Relaxed structures: CaYSe2

In CaYSe2, every Y atom was replaced by Sc or La. Each began in the structure of CaYSe2, and the atoms and the lattice relaxed within its symmetry.

CaYSe2 (P4/mmm), relaxed in SCAN+rVV10 (VASP):
{"group": "P4/mmm", "cell": {"a": 4.103, "c": 5.814}, "sites": [["Ca", "1a", 0, 0, 0], ["Se", "1b", 0, 0, 0.5], ["Se", "1c", 0.5, 0.5, 0], ["Y", "1d", 0.5, 0.5, 0.5]]}

CaYSe2 (P4/mmm), relaxed in revTPSS (VASP):
{"group": "P4/mmm", "cell": {"a": 4.105, "c": 5.817}, "sites": [["Ca", "1a", 0, 0, 0], ["Se", "1b", 0, 0, 0.5], ["Se", "1c", 0.5, 0.5, 0], ["Y", "1d", 0.5, 0.5, 0.5]]}

CaScSe2 (P4/mmm), relaxed in SCAN+rVV10 (VASP):
{"group": "P4/mmm", "cell": {"a": 4.007, "c": 5.666}, "sites": [["Ca", "1a", 0, 0, 0], ["Sc", "1d", 0.5, 0.5, 0.5], ["Se", "1b", 0, 0, 0.5], ["Se", "1c", 0.5, 0.5, 0]]}

CaScSe2 (P4/mmm), relaxed in revTPSS (VASP):
{"group": "P4/mmm", "cell": {"a": 4.006, "c": 5.666}, "sites": [["Ca", "1a", 0, 0, 0], ["Sc", "1d", 0.5, 0.5, 0.5], ["Se", "1b", 0, 0, 0.5], ["Se", "1c", 0.5, 0.5, 0]]}

CaLaSe2 (P4/mmm), relaxed in SCAN+rVV10 (VASP):
{"group": "P4/mmm", "cell": {"a": 4.247, "c": 6.027}, "sites": [["Ca", "1a", 0, 0, 0], ["La", "1d", 0.5, 0.5, 0.5], ["Se", "1b", 0, 0, 0.5], ["Se", "1c", 0.5, 0.5, 0]]}

CaLaSe2 (P4/mmm), relaxed in revTPSS (VASP):
{"group": "P4/mmm", "cell": {"a": 4.248, "c": 6.031}, "sites": [["Ca", "1a", 0, 0, 0], ["La", "1d", 0.5, 0.5, 0.5], ["Se", "1b", 0, 0, 0.5], ["Se", "1c", 0.5, 0.5, 0]]}

CaScSe2 (P4/mmm), held on the lattice of CaYSe2, relaxed in SCAN+rVV10 (VASP):
{"group": "P4/mmm", "cell": {"a": 4.103, "c": 5.814}, "sites": [["Ca", "1a", 0, 0, 0], ["Sc", "1d", 0.5, 0.5, 0.5], ["Se", "1b", 0, 0, 0.5], ["Se", "1c", 0.5, 0.5, 0]]}

CaScSe2 (P4/mmm), held on the lattice of CaYSe2, relaxed in revTPSS (VASP):
{"group": "P4/mmm", "cell": {"a": 4.105, "c": 5.817}, "sites": [["Ca", "1a", 0, 0, 0], ["Sc", "1d", 0.5, 0.5, 0.5], ["Se", "1b", 0, 0, 0.5], ["Se", "1c", 0.5, 0.5, 0]]}
